Relaxed surfaces of HfZr (P-6m2)

Miller indices refer to the conventional cell with roughly a = 3.2 Å, c = 5.1 Å. A slab's termination, or an adsorbate's site, needn't be the most stable one. Unless it was free, the lattice is the bulk crystal's, which may come from another functional.

A (0001) slab (2 Hf and 2 Zr atoms), relaxed in r2SCAN with the first 2 atoms held:
4
Lattice="3.2202 0 0 -1.6101 2.7888 0 0 0 22.6561" pbc="T T F"
Hf 0 0 6.407
Zr 0 1.859 8.802
Hf 0 0 11.483
Zr 0 1.859 13.867

A (0001) slab with CO added as an adsorbate (1 C, 6 Hf, 1 O and 6 Zr atoms), relaxed in r2SCAN with the first 6 atoms held:
14
Lattice="0 5.5775 0 -4.8303 2.7888 0 0 0 22.6561" pbc="T T F"
Zr -3.22 1.859 6.409
Zr 0 1.859 6.409
Zr -1.61 4.648 6.409
Hf 0 0 8.802
Hf -1.61 2.789 8.802
Hf -3.22 5.578 8.802
Zr -3.129 1.872 11.446
Zr -0.09 1.873 11.442
Zr -1.61 4.542 11.448
Hf -4.741 2.84 13.811
Hf -3.321 5.629 13.815
Hf -1.615 2.777 14.275
C -1.614 4.765 14.942
O -1.614 6.161 15.115

A (0001) slab with CO added as an adsorbate (1 C, 6 Hf, 1 O and 6 Zr atoms), relaxed in r2SCAN with the first 6 atoms held:
14
Lattice="0 5.5775 0 -4.8303 2.7888 0 0 0 22.6561" pbc="T T F"
Hf 0 0 6.407
Hf -1.61 2.789 6.407
Hf -3.22 5.578 6.407
Zr -3.22 1.859 8.802
Zr 0 1.859 8.802
Zr -1.61 4.648 8.802
Hf -0.023 0.087 11.436
Hf -1.545 2.728 11.437
Hf -3.299 5.53 11.423
Zr -3.218 1.937 13.798
Zr -1.542 4.611 13.8
Zr -4.822 4.653 14.354
C -3.094 5.652 15.058
O -1.898 6.342 15.169

A (0001) slab (6 Hf and 6 Zr atoms), relaxed in r2SCAN with the first 6 atoms held:
12
Lattice="0 5.5775 0 -4.8303 2.7888 0 0 0 22.6561" pbc="T T F"
Zr -3.22 1.859 6.409
Zr 0 1.859 6.409
Zr -1.61 4.648 6.409
Hf 0 0 8.802
Hf -1.61 2.789 8.802
Hf -3.22 5.578 8.802
Zr -3.217 1.861 11.477
Zr -0.004 1.861 11.477
Zr -1.61 4.644 11.478
Hf -4.829 2.789 13.857
Hf -1.611 2.789 13.866
Hf -3.222 5.578 13.857
